Relaxed structures: P6/mmm AlB2(0001) on P3121 BeF2(10-10)

6 cells of AlB2(0001) on 2 of BeF2(10-10), with [1-100] along [0001]; the film is strained by +2.9% and −1.6% in the plane and +0.3% along its normal. The learned potential PET-MAD placed the film on the substrate, for up to three pairs of terminations. DFT then relaxed up to 6 Å on each side of the interface, with the rest of the substrate held and the rest of the film rigid, and the same atoms of each slab alone.

The interface (24 Al, 48 B, 30 Be and 60 F atoms), relaxed in r2SCAN+rVV10:
162
Lattice="0 5.0933 0 -9.2256 0 0 0 0 46.08" pbc="T T F"
F -5.277 0.493 6.761
F -0.664 0.493 6.761
Be -4.707 1.45 7.613
Be -0.094 1.45 7.613
F -5.302 2.797 7.944
F -0.689 2.797 7.944
F -8.145 1.13 8.531
F -3.532 1.13 8.531
F -7.257 3.918 9.084
F -2.644 3.918 9.084
Be -5.827 3.399 9.269
Be -1.214 3.399 9.269
Be -8.124 5.08 9.587
Be -3.511 5.08 9.587
F -4.952 4.565 9.781
F -0.339 4.565 9.781
F -5.798 2.254 10.322
F -1.186 2.254 10.322
F -7.595 0.557 10.915
F -2.982 0.557 10.915
Be -6.709 1.712 11.449
Be -2.096 1.712 11.449
F -7.622 2.866 11.936
F -3.009 2.866 11.936
F -5.837 1.166 12.6
F -1.224 1.166 12.6
F -4.993 3.927 13.087
F -0.38 3.927 13.087
Be -8.171 3.396 13.281
Be -3.558 3.396 13.281
Be -5.864 0 13.621
Be -1.252 0 13.621
F -7.3 4.562 13.816
F -2.687 4.562 13.816
F -8.143 2.229 14.303
F -3.531 2.229 14.303
F -5.315 0.531 14.961
F -0.702 0.531 14.961
Be -9.029 1.698 15.449
Be -4.416 1.698 15.449
F -5.315 2.864 15.936
F -0.702 2.864 15.936
F -8.143 1.166 16.595
F -3.531 1.166 16.595
F -7.3 3.927 17.082
F -2.687 3.927 17.082
Be -5.864 3.396 17.276
Be -1.252 3.396 17.276
Be -8.171 0 17.616
Be -3.558 0 17.616
F -4.993 4.562 17.81
F -0.38 4.562 17.81
F -5.837 2.229 18.297
F -1.224 2.229 18.297
F -7.621 0.531 18.956
F -3.008 0.531 18.956
Be -6.723 1.698 19.444
Be -2.11 1.698 19.444
F -7.621 2.864 19.931
F -3.008 2.864 19.931
F -5.837 1.166 20.589
F -1.224 1.166 20.589
F -0.381 3.929 20.985
F -4.963 3.926 21.066
Be -8.18 3.418 21.264
Be -3.535 3.378 21.287
Be -5.838 5.086 21.597
Be -1.233 5.074 21.573
F -2.66 4.543 21.818
F -7.285 4.576 21.776
F -3.473 2.204 22.31
F -8.243 2.343 22.382
F -5.278 0.533 22.934
F -0.604 0.462 22.888
Be -4.426 1.728 23.436
Be -9.152 1.722 23.47
F -5.392 2.951 23.621
F -1.036 2.686 23.962
F -3.636 1.244 24.717
F -8.301 1.337 24.711
F -7.512 4.099 24.797
Be -6.078 3.509 24.881
F -2.933 3.896 25.099
Be -1.477 3.426 25.241
F -0.667 4.724 25.356
Be -8.428 0.029 25.526
F -5.215 4.634 25.501
Be -3.754 5.084 25.655
F -6.146 2.253 25.76
F -1.192 2.592 26.554
Al -6.534 2.231 27.518
Al -9.081 2.637 27.805
Al -8.379 0.069 28.178
Al -2.773 0.007 28.345
Al -4.151 2.522 28.421
Al -5.696 4.925 28.357
B -1.183 0.832 29.91
B -8.863 1.675 29.87
B -8.866 3.407 29.892
B -1.189 4.242 29.909
B -7.3 0.845 30
B -5.766 1.685 30.012
B -2.713 1.677 29.951
B -5.774 3.381 30.04
B -2.714 3.394 29.95
B -7.302 4.236 29.992
B -4.246 0.834 30.055
B -4.247 4.234 30.052
Al -7.352 2.543 31.512
Al -1.142 2.541 31.462
Al -8.883 5.087 31.507
Al -5.822 0 31.581
Al -4.246 2.54 31.588
Al -2.679 5.089 31.564
B -7.304 0.858 33.186
B -4.229 0.858 33.186
B -1.154 0.858 33.186
B -8.842 1.698 33.186
B -5.766 1.698 33.186
B -2.691 1.698 33.186
B -8.842 3.405 33.186
B -5.766 3.405 33.186
B -2.691 3.405 33.186
B -7.304 4.244 33.186
B -4.229 4.244 33.186
B -1.154 4.244 33.186
Al -8.841 0.005 34.823
Al -5.766 0.005 34.823
Al -2.691 0.005 34.823
Al -7.304 2.552 34.823
Al -4.228 2.552 34.823
Al -1.153 2.552 34.823
B -7.293 0.858 36.424
B -4.217 0.858 36.424
B -1.142 0.858 36.424
B -8.831 1.697 36.424
B -5.756 1.697 36.424
B -2.68 1.697 36.424
B -8.83 3.404 36.424
B -5.755 3.404 36.424
B -2.68 3.404 36.424
B -7.293 4.244 36.424
B -4.218 4.244 36.424
B -1.143 4.244 36.424
Al -8.82 0.013 38.169
Al -5.745 0.013 38.169
Al -2.669 0.013 38.169
Al -7.282 2.56 38.169
Al -4.207 2.56 38.169
Al -1.132 2.56 38.169
B -7.279 0.862 39.67
B -4.204 0.862 39.67
B -1.128 0.862 39.67
B -8.817 1.711 39.671
B -5.742 1.711 39.671
B -2.666 1.711 39.671
B -8.816 3.408 39.67
B -5.741 3.408 39.67
B -2.666 3.408 39.67
B -7.279 4.258 39.671
B -4.204 4.258 39.671
B -1.129 4.258 39.671

The strained slab of P6/mmm AlB2(0001) alone (24 Al and 48 B atoms), relaxed in r2SCAN+rVV10:
72
Lattice="0 5.0933 0 -9.2256 0 0 0 0 25.6" pbc="T T F"
Al -8.435 0.056 7.056
Al -5.36 0.056 7.056
Al -2.285 0.056 7.056
Al -6.898 2.602 7.056
Al -3.823 2.602 7.056
Al -0.748 2.602 7.056
B -6.897 0.903 8.811
B -3.822 0.903 8.811
B -0.747 0.903 8.811
B -8.435 1.747 8.811
B -5.359 1.747 8.811
B -2.284 1.747 8.811
B -8.435 3.45 8.811
B -5.36 3.45 8.811
B -2.284 3.45 8.811
B -6.897 4.293 8.811
B -3.822 4.293 8.811
B -0.747 4.293 8.811
Al -8.441 0.052 10.409
Al -5.366 0.052 10.409
Al -2.291 0.052 10.409
Al -6.904 2.598 10.409
Al -3.829 2.598 10.409
Al -0.753 2.598 10.409
B -6.909 0.903 12.054
B -3.834 0.903 12.054
B -0.759 0.903 12.054
B -8.447 1.742 12.054
B -5.371 1.742 12.054
B -2.296 1.742 12.054
B -8.447 3.449 12.054
B -5.371 3.449 12.054
B -2.296 3.449 12.054
B -6.909 4.289 12.054
B -3.834 4.289 12.054
B -0.759 4.289 12.054
Al -8.446 0.05 13.69
Al -5.371 0.05 13.69
Al -2.296 0.05 13.69
Al -6.908 2.597 13.69
Al -3.833 2.597 13.69
Al -0.758 2.597 13.69
B -6.897 0.902 15.292
B -3.822 0.902 15.292
B -0.747 0.902 15.292
B -8.436 1.742 15.291
B -5.361 1.742 15.291
B -2.285 1.742 15.291
B -8.435 3.449 15.292
B -5.36 3.449 15.292
B -2.284 3.449 15.292
B -6.898 4.289 15.291
B -3.823 4.289 15.291
B -0.748 4.289 15.291
Al -8.425 0.058 17.036
Al -5.349 0.058 17.036
Al -2.274 0.058 17.036
Al -6.887 2.604 17.036
Al -3.812 2.604 17.036
Al -0.737 2.604 17.036
B -6.884 0.907 18.537
B -3.808 0.907 18.537
B -0.733 0.907 18.537
B -8.422 1.756 18.538
B -5.346 1.756 18.538
B -2.271 1.756 18.538
B -8.421 3.453 18.537
B -5.346 3.453 18.537
B -2.271 3.453 18.537
B -6.884 4.303 18.538
B -3.809 4.303 18.538
B -0.734 4.303 18.538

The interface (24 Al, 48 B, 30 Be and 60 F atoms), relaxed in r2SCAN+rVV10:
162
Lattice="0 5.0933 0 -9.2256 0 0 0 0 46.08" pbc="T T F"
F -8.083 1.489 6.862
F -3.471 1.489 6.862
F -6.981 4.191 7.013
F -2.368 4.191 7.013
Be -7.955 0.248 7.583
Be -3.342 0.248 7.583
Be -5.816 3.613 7.711
Be -1.203 3.613 7.711
F -4.667 4.516 7.834
F -0.054 4.516 7.834
F -5.814 2.386 8.548
F -1.202 2.386 8.548
F -7.404 0.474 9.066
F -2.792 0.474 9.066
Be -6.707 1.706 9.638
Be -2.094 1.706 9.638
F -7.666 2.815 10.131
F -3.054 2.815 10.131
F -5.822 1.204 10.805
F -1.209 1.204 10.805
F -4.992 3.95 11.261
F -0.379 3.95 11.261
Be -8.176 3.393 11.471
Be -3.563 3.393 11.471
Be -5.865 0.018 11.808
Be -1.253 0.018 11.808
F -7.3 4.562 12.006
F -2.687 4.562 12.006
F -8.143 2.229 12.494
F -3.531 2.229 12.494
F -5.315 0.531 13.152
F -0.702 0.531 13.152
Be -9.029 1.698 13.639
Be -4.416 1.698 13.639
F -5.315 2.864 14.127
F -0.702 2.864 14.127
F -8.143 1.166 14.785
F -3.531 1.166 14.785
F -7.3 3.927 15.273
F -2.687 3.927 15.273
Be -5.864 3.396 15.467
Be -1.252 3.396 15.467
Be -8.171 0 15.807
Be -3.558 0 15.807
F -4.993 4.562 16.001
F -0.38 4.562 16.001
F -5.837 2.229 16.488
F -1.224 2.229 16.488
F -7.621 0.531 17.147
F -3.008 0.531 17.147
Be -6.723 1.698 17.634
Be -2.11 1.698 17.634
F -7.621 2.864 18.121
F -3.008 2.864 18.121
F -5.837 1.166 18.78
F -1.224 1.166 18.78
F -4.993 3.927 19.267
F -0.38 3.927 19.267
Be -8.171 3.396 19.461
Be -3.558 3.396 19.461
Be -5.864 0 19.802
Be -1.252 0 19.802
F -7.3 4.562 19.996
F -2.687 4.562 19.996
F -8.143 2.229 20.483
F -3.531 2.229 20.483
F -5.295 0.511 21.142
F -0.681 0.515 21.139
Be -4.374 1.657 21.622
Be -8.982 1.646 21.667
F -5.237 2.837 22.104
F -0.653 2.665 22.428
F -8.001 1.031 22.681
F -3.467 1.134 22.748
F -7.221 3.813 23.166
F -2.614 3.946 23.347
Be -5.771 3.36 23.432
Be -1.224 3.369 23.699
Be -8.057 4.984 23.718
Be -3.516 0.017 23.816
F -4.957 4.559 23.956
F -0.275 4.555 24.029
F -5.664 2.192 24.48
F -7.388 0.449 25.007
F -1.408 2.446 24.95
F -3.047 0.601 25.157
Be -6.739 1.738 25.484
F -7.724 2.933 25.532
Be -2.439 1.799 25.931
F -3.563 2.838 26.339
Al -7.569 3.467 27.275
Al -4.909 2.7 27.606
Al -5.606 0.161 27.777
Al -8.195 0.931 28.218
Al -2.04 0.952 28.291
Al -0.65 3.497 28.287
B -6.661 0.126 29.802
B -3.578 0.127 29.823
B -6.658 1.83 29.818
B -3.574 1.82 29.797
B -8.197 2.665 29.845
B -5.115 2.659 29.812
B -5.11 4.375 29.784
B -2.045 4.375 29.834
B -0.502 0.128 29.898
B -0.504 1.821 29.902
B -2.04 2.666 29.855
B -8.216 4.359 29.884
Al -5.121 0.979 31.348
Al -6.642 3.529 31.349
Al -3.624 3.526 31.343
Al -8.172 0.973 31.43
Al -2.079 0.976 31.44
Al -0.512 3.526 31.447
B -6.708 0.125 33.047
B -3.633 0.125 33.047
B -0.558 0.125 33.047
B -6.708 1.832 33.047
B -3.633 1.832 33.047
B -0.558 1.832 33.047
B -8.246 2.672 33.047
B -5.17 2.672 33.047
B -2.095 2.672 33.047
B -8.246 4.379 33.047
B -5.17 4.379 33.047
B -2.095 4.379 33.047
Al -8.245 0.98 34.683
Al -5.17 0.98 34.683
Al -2.095 0.98 34.683
Al -6.708 3.526 34.683
Al -3.632 3.526 34.683
Al -0.557 3.526 34.683
B -6.697 0.125 36.284
B -3.622 0.125 36.284
B -0.547 0.125 36.284
B -6.697 1.832 36.284
B -3.621 1.832 36.284
B -0.546 1.832 36.284
B -8.235 2.672 36.284
B -5.16 2.672 36.284
B -2.085 2.672 36.284
B -8.234 4.378 36.284
B -5.159 4.378 36.284
B -2.084 4.378 36.284
Al -8.224 0.987 38.029
Al -5.149 0.987 38.029
Al -2.073 0.987 38.029
Al -6.686 3.534 38.029
Al -3.611 3.534 38.029
Al -0.536 3.534 38.029
B -6.683 0.139 39.531
B -3.608 0.139 39.531
B -0.533 0.139 39.531
B -6.683 1.836 39.53
B -3.608 1.836 39.53
B -0.532 1.836 39.53
B -8.221 2.685 39.531
B -5.146 2.685 39.531
B -2.071 2.685 39.531
B -8.22 4.383 39.53
B -5.145 4.383 39.53
B -2.07 4.383 39.53

The interface (24 Al, 48 B, 30 Be and 60 F atoms), relaxed in r2SCAN+rVV10:
162
Lattice="0 5.0933 0 -9.2256 0 0 0 0 48" pbc="T T F"
F -5.277 0.493 7.172
F -0.664 0.493 7.172
Be -4.707 1.45 8.024
Be -0.094 1.45 8.024
F -5.302 2.797 8.355
F -0.689 2.797 8.355
F -8.145 1.13 8.942
F -3.532 1.13 8.942
F -7.257 3.918 9.495
F -2.644 3.918 9.495
Be -5.827 3.399 9.68
Be -1.214 3.399 9.68
Be -8.124 5.08 9.998
Be -3.511 5.08 9.998
F -4.952 4.565 10.192
F -0.339 4.565 10.192
F -5.798 2.254 10.732
F -1.186 2.254 10.732
F -7.595 0.557 11.326
F -2.982 0.557 11.326
Be -6.709 1.712 11.86
Be -2.096 1.712 11.86
F -7.622 2.866 12.348
F -3.009 2.866 12.348
F -5.837 1.166 13.011
F -1.224 1.166 13.011
F -4.993 3.927 13.498
F -0.38 3.927 13.498
Be -8.171 3.396 13.692
Be -3.558 3.396 13.692
Be -5.864 0 14.033
Be -1.252 0 14.033
F -7.3 4.562 14.227
F -2.687 4.562 14.227
F -8.143 2.229 14.714
F -3.531 2.229 14.714
F -5.315 0.531 15.372
F -0.702 0.531 15.372
Be -9.029 1.698 15.86
Be -4.416 1.698 15.86
F -5.315 2.864 16.347
F -0.702 2.864 16.347
F -8.143 1.166 17.006
F -3.531 1.166 17.006
F -7.3 3.927 17.493
F -2.687 3.927 17.493
Be -5.864 3.396 17.687
Be -1.252 3.396 17.687
Be -8.171 0 18.027
Be -3.558 0 18.027
F -4.993 4.562 18.221
F -0.38 4.562 18.221
F -5.837 2.229 18.709
F -1.224 2.229 18.709
F -7.621 0.531 19.367
F -3.008 0.531 19.367
Be -6.723 1.698 19.855
Be -2.11 1.698 19.855
F -7.621 2.864 20.342
F -3.008 2.864 20.342
F -5.837 1.166 21
F -1.224 1.166 21
F -4.969 3.938 21.53
F -0.354 3.936 21.542
Be -8.146 3.383 21.696
Be -3.536 3.388 21.695
Be -5.854 0.013 22.038
Be -1.24 0.016 22.042
F -7.277 4.544 22.241
F -2.665 4.549 22.238
F -8.089 2.19 22.691
F -3.492 2.204 22.701
F -5.341 0.595 23.372
F -0.73 0.607 23.374
Be -9.002 1.727 23.85
Be -4.412 1.733 23.852
F -5.17 2.964 24.352
F -0.503 2.974 24.352
F -8.14 1.095 24.995
F -3.554 1.11 25.005
F -2.439 4.004 25.532
F -7.054 3.995 25.628
Be -5.72 3.177 25.833
Be -1.106 3.203 25.808
Be -8.164 4.94 25.802
Be -3.554 4.931 25.773
F -4.74 4.319 26.397
F -0.158 4.361 26.395
F -5.835 1.923 26.541
F -1.235 1.959 26.53
B -7.073 1.55 29.39
B -0.918 1.55 29.388
B -3.994 1.551 29.393
B -8.607 2.351 29.395
B -5.532 2.354 29.39
B -2.459 2.353 29.392
B -8.607 4.097 29.398
B -5.534 4.096 29.4
B -2.457 4.099 29.392
B -7.07 4.898 29.391
B -3.994 4.901 29.398
B -0.921 4.9 29.398
Al -8.603 0.679 30.87
Al -5.528 0.678 30.863
Al -2.452 0.678 30.868
Al -7.065 3.223 30.868
Al -3.991 3.222 30.868
Al -0.916 3.223 30.864
B -7.006 1.519 32.613
B -3.931 1.519 32.617
B -0.855 1.519 32.615
B -8.543 2.364 32.618
B -5.467 2.363 32.614
B -2.393 2.364 32.613
B -8.543 4.065 32.612
B -5.469 4.066 32.614
B -2.392 4.066 32.615
B -7.005 4.91 32.616
B -3.931 4.911 32.612
B -0.856 4.91 32.615
Al -8.528 0.665 34.214
Al -5.453 0.665 34.214
Al -2.377 0.665 34.214
Al -6.99 3.212 34.214
Al -3.915 3.212 34.214
Al -0.84 3.212 34.214
B -6.991 1.517 35.851
B -3.916 1.517 35.851
B -0.841 1.517 35.851
B -8.528 2.357 35.85
B -5.453 2.357 35.85
B -2.378 2.357 35.85
B -8.528 4.064 35.851
B -5.453 4.064 35.851
B -2.378 4.064 35.851
B -6.991 4.904 35.85
B -3.916 4.904 35.85
B -0.841 4.904 35.85
Al -8.53 0.668 37.475
Al -5.455 0.668 37.475
Al -2.379 0.668 37.475
Al -6.992 3.214 37.475
Al -3.917 3.214 37.475
Al -0.842 3.214 37.475
B -6.982 1.519 39.072
B -3.907 1.519 39.072
B -0.832 1.519 39.072
B -8.521 2.36 39.071
B -5.446 2.36 39.071
B -2.371 2.36 39.071
B -8.52 4.065 39.072
B -5.445 4.065 39.072
B -2.369 4.065 39.072
B -6.984 4.907 39.071
B -3.908 4.907 39.071
B -0.833 4.907 39.071
Al -8.521 0.672 40.841
Al -5.446 0.672 40.841
Al -2.371 0.672 40.841
Al -6.983 3.219 40.841
Al -3.908 3.219 40.841
Al -0.833 3.219 40.841

The strained slab of P6/mmm AlB2(0001) alone (24 Al and 48 B atoms), relaxed in r2SCAN+rVV10:
72
Lattice="0 5.0933 0 -9.2256 0 0 0 0 25.6" pbc="T T F"
B -6.985 1.529 7.09
B -3.909 1.529 7.091
B -0.834 1.528 7.091
B -8.523 2.335 7.09
B -5.447 2.334 7.09
B -2.372 2.335 7.09
B -8.522 4.075 7.091
B -5.447 4.075 7.091
B -2.372 4.075 7.091
B -6.985 4.881 7.09
B -3.91 4.881 7.09
B -0.834 4.881 7.09
Al -8.523 0.658 8.562
Al -5.448 0.658 8.562
Al -2.373 0.658 8.562
Al -6.986 3.204 8.562
Al -3.91 3.205 8.562
Al -0.835 3.205 8.562
B -6.991 1.504 10.31
B -3.917 1.504 10.31
B -0.841 1.505 10.31
B -8.529 2.349 10.31
B -5.454 2.35 10.31
B -2.379 2.349 10.31
B -8.529 4.051 10.31
B -5.454 4.052 10.31
B -2.378 4.051 10.31
B -6.992 4.896 10.31
B -3.916 4.896 10.31
B -0.841 4.896 10.31
Al -8.534 0.652 11.91
Al -5.459 0.652 11.91
Al -2.384 0.652 11.91
Al -6.997 3.199 11.91
Al -3.922 3.199 11.91
Al -0.846 3.199 11.91
B -6.997 1.505 13.547
B -3.922 1.505 13.547
B -0.847 1.505 13.547
B -8.535 2.344 13.547
B -5.46 2.344 13.547
B -2.385 2.344 13.547
B -8.535 4.051 13.547
B -5.46 4.051 13.547
B -2.385 4.051 13.547
B -6.997 4.891 13.547
B -3.922 4.891 13.547
B -0.847 4.891 13.547
Al -8.536 0.655 15.172
Al -5.461 0.655 15.172
Al -2.386 0.655 15.172
Al -6.999 3.202 15.172
Al -3.924 3.202 15.172
Al -0.848 3.202 15.172
B -6.989 1.506 16.768
B -3.914 1.506 16.768
B -0.838 1.506 16.768
B -8.528 2.348 16.767
B -5.452 2.348 16.767
B -2.377 2.348 16.767
B -8.526 4.053 16.768
B -5.451 4.053 16.768
B -2.376 4.053 16.768
B -6.99 4.894 16.767
B -3.915 4.894 16.767
B -0.84 4.894 16.767
Al -8.527 0.659 18.537
Al -5.452 0.659 18.537
Al -2.377 0.659 18.537
Al -6.99 3.206 18.537
Al -3.915 3.206 18.537
Al -0.839 3.206 18.537
